Relaxed crystal structures

Zr3Co4Si4 (I4/mmm), relaxed in r2SCAN:
{"group": "I4/mmm", "cell": {"a": 3.727, "c": 22.431}, "sites": [["Zr", "2a", 0, 0, 0], ["Zr", "4e", 0, 0, 0.2965], ["Si", "4e", 0, 0, 0.4474], ["Si", "4e", 0, 0, 0.167], ["Co", "8g", 0, 0.5, 0.1067]]}

Zr3Be4B4 (I4/mmm), relaxed in r2SCAN:
{"group": "I4/mmm", "cell": {"a": 3.36, "c": 20.62}, "sites": [["Zr", "2a", 0, 0, 0], ["Zr", "4e", 0, 0, 0.2981], ["B", "4e", 0, 0, 0.4558], ["B", "4e", 0, 0, 0.1619], ["Be", "8g", 0, 0.5, 0.1019]]}

Mo3Be4B4 (I4/mmm), relaxed in r2SCAN:
{"group": "I4/mmm", "cell": {"a": 3.121, "c": 20.029}, "sites": [["Mo", "2a", 0, 0, 0], ["Mo", "4e", 0, 0, 0.2969], ["B", "4e", 0, 0, 0.4562], ["B", "4e", 0, 0, 0.1769], ["Be", "8g", 0, 0.5, 0.104]]}

Re3Be4B4 (I4/mmm), relaxed in r2SCAN:
{"group": "I4/mmm", "cell": {"a": 3.077, "c": 20.143}, "sites": [["Re", "2a", 0, 0, 0], ["Re", "4e", 0, 0, 0.2985], ["B", "4e", 0, 0, 0.4582], ["B", "4e", 0, 0, 0.1779], ["Be", "8g", 0, 0.5, 0.1044]]}

W3Be4B4 (I4/mmm), relaxed in r2SCAN:
{"group": "I4/mmm", "cell": {"a": 3.115, "c": 20.149}, "sites": [["W", "2a", 0, 0, 0], ["W", "4e", 0, 0, 0.2963], ["B", "4e", 0, 0, 0.4565], ["B", "4e", 0, 0, 0.177], ["Be", "8g", 0, 0.5, 0.1036]]}

WCr2Be4B4 (I4/mmm), relaxed in r2SCAN:
{"group": "I4/mmm", "cell": {"a": 3.05, "c": 19.412}, "sites": [["W", "2a", 0, 0, 0], ["Cr", "4e", 0, 0, 0.2943], ["B", "4e", 0, 0, 0.4542], ["B", "4e", 0, 0, 0.181], ["Be", "8g", 0, 0.5, 0.1096]]}

WCr2Be4B4 (I4/mmm), no spin, relaxed in r2SCAN:
{"group": "I4/mmm", "cell": {"a": 3.027, "c": 19.404}, "sites": [["W", "2a", 0, 0, 0], ["Cr", "4e", 0, 0, 0.2944], ["B", "4e", 0, 0, 0.4539], ["B", "4e", 0, 0, 0.1839], ["Be", "8g", 0, 0.5, 0.1095]]}

W5Be4B2 (I4/mmm), relaxed in r2SCAN:
{"group": "I4/mmm", "cell": {"a": 3.116, "c": 25.538}, "sites": [["W", "2a", 0, 0, 0], ["W", "4e", 0, 0, 0.3429], ["B", "4e", 0, 0, 0.4639], ["W", "4e", 0, 0, 0.218], ["Be", "8g", 0, 0.5, 0.0806]]}

W5Be4B4 (I4/mmm), relaxed in r2SCAN:
{"group": "I4/mmm", "cell": {"a": 3.135, "c": 26.389}, "sites": [["W", "2a", 0, 0, 0], ["W", "4e", 0, 0, 0.344], ["B", "4e", 0, 0, 0.467], ["B", "4e", 0, 0, 0.1318], ["W", "4e", 0, 0, 0.2221], ["Be", "8g", 0, 0.5, 0.0795]]}

W2ReBe4B4 (I4/mmm), relaxed in r2SCAN:
{"group": "I4/mmm", "cell": {"a": 3.121, "c": 19.938}, "sites": [["Re", "2a", 0, 0, 0], ["W", "4e", 0, 0, 0.2966], ["B", "4e", 0, 0, 0.4572], ["B", "4e", 0, 0, 0.1772], ["Be", "8g", 0, 0.5, 0.1032]]}

TaW2Mn4B4 (I4/mmm), relaxed in r2SCAN:
{"group": "I4/mmm", "cell": {"a": 3.283, "c": 21.369}, "sites": [["Ta", "2a", 0, 0, 0], ["W", "4e", 0, 0, 0.2913], ["B", "4e", 0, 0, 0.4589], ["B", "4e", 0, 0, 0.1785], ["Mn", "8g", 0, 0.5, 0.1077]]}

TiW2Mn4B4 (I4/mmm), relaxed in r2SCAN:
{"group": "I4/mmm", "cell": {"a": 3.278, "c": 21.235}, "sites": [["Ti", "2a", 0, 0, 0], ["W", "4e", 0, 0, 0.2918], ["B", "4e", 0, 0, 0.4594], ["B", "4e", 0, 0, 0.1779], ["Mn", "8g", 0, 0.5, 0.1068]]}

NbW2Mn4B4 (I4/mmm), relaxed in r2SCAN:
{"group": "I4/mmm", "cell": {"a": 3.287, "c": 21.38}, "sites": [["Nb", "2a", 0, 0, 0], ["W", "4e", 0, 0, 0.2913], ["B", "4e", 0, 0, 0.4588], ["B", "4e", 0, 0, 0.1787], ["Mn", "8g", 0, 0.5, 0.1081]]}

TaW2Mn4B4 (I4/mmm), relaxed in PBEsol:
{"group": "I4/mmm", "cell": {"a": 3.258, "c": 21.062}, "sites": [["Ta", "2a", 0, 0, 0], ["W", "4e", 0, 0, 0.2923], ["B", "4e", 0, 0, 0.4586], ["B", "4e", 0, 0, 0.1788], ["Mn", "8g", 0, 0.5, 0.1079]]}

W3Be4B4 (Immm), relaxed in r2SCAN:
{"group": "Immm", "cell": {"a": 3.092, "b": 3.164, "c": 19.777}, "sites": [["W", "2a", 0, 0, 0], ["W", "4j", 0.5, 0, 0.3601], ["Be", "4j", 0.5, 0, 0.0926], ["Be", "4i", 0, 0, 0.2502], ["B", "4i", 0, 0, 0.4552], ["B", "4j", 0.5, 0, 0.1853]]}

W3Be4B4 (Immm), relaxed in r2SCAN:
{"group": "Immm", "cell": {"a": 3.132, "b": 5.662, "c": 11.006}, "sites": [["W", "2a", 0, 0, 0], ["W", "4j", 0.5, 0, 0.3743], ["Be", "8l", 0, 0.3171, 0.3313], ["B", "4h", 0, 0.1776, 0.5], ["B", "4i", 0, 0, 0.2195]]}
